Relaxed point defects in GaCo11 (P4/mmm)

Each is one defect in a periodic cell, named by the atoms that it adds and removes. Nearby atoms may have rearranged, and its site needn't be the most stable one. Unless it was free, the lattice is the bulk crystal's, which may come from another functional.

One interstitial H atom (Co55Ga5H, net moment 97.8 μB), relaxed in r2SCAN with the lattice free:
61
Lattice="7.0921 -3.5461 0 3.5461 7.0921 0 0 0 10.6099" pbc="T T T"
Co 5.322 -1.781 0.003
Ga 3.555 -0.007 0.001
Ga 7.087 0 0.001
Co 5.32 1.774 0.003
Co 8.863 1.769 0.003
Ga 3.552 3.55 0.001
Co 5.326 5.316 0.003
Ga 3.544 7.081 0.001
Co 1.775 1.769 0.058
Co 7.09 -1.778 1.848
Co 1.776 -0.008 1.848
Co 5.321 -0.004 1.847
Co 3.552 1.771 1.848
Co 7.092 1.771 1.846
Co 1.774 3.547 1.848
Co 5.322 3.545 1.846
Co 8.866 3.54 1.846
Co 3.548 5.316 1.847
Co 7.097 5.314 1.846
Co 3.549 -0.004 3.548
Co 7.093 -0.003 3.548
Co 3.549 3.544 3.548
Co 7.094 3.542 3.548
Co 3.547 7.087 3.548
Co 5.32 -1.778 3.565
Co 1.775 1.769 3.566
Co 5.322 1.77 3.565
Co 8.866 1.77 3.565
Co 5.322 5.315 3.565
Co 7.091 -1.778 5.295
Co 1.776 -0.006 5.295
Co 5.321 -0.004 5.296
Co 3.551 1.77 5.295
Co 7.093 1.77 5.297
Co 1.774 3.545 5.295
Co 5.322 3.543 5.297
Co 8.866 3.542 5.297
Co 3.548 5.316 5.296
Co 7.095 5.315 5.297
Co 5.319 -1.779 7.03
Co 3.552 -0.005 7.049
Co 7.091 -0.002 7.049
Co 1.775 1.769 7.011
Co 5.323 1.772 7.03
Co 8.865 1.771 7.03
Co 3.55 3.546 7.049
Co 7.094 3.542 7.048
Co 5.323 5.314 7.03
Co 3.546 7.085 7.049
Co 7.053 -1.779 8.757
Co 1.777 -0.044 8.757
Co 5.321 -0.004 8.757
Co 8.865 0.037 8.757
H 1.775 1.769 8.838
Co 3.589 1.772 8.757
Co 7.088 1.772 8.757
Co 5.324 3.548 8.757
Co 8.865 3.537 8.757
Co 3.548 5.316 8.757
Co 7.1 5.313 8.757
Ga 7.094 3.542 10.606
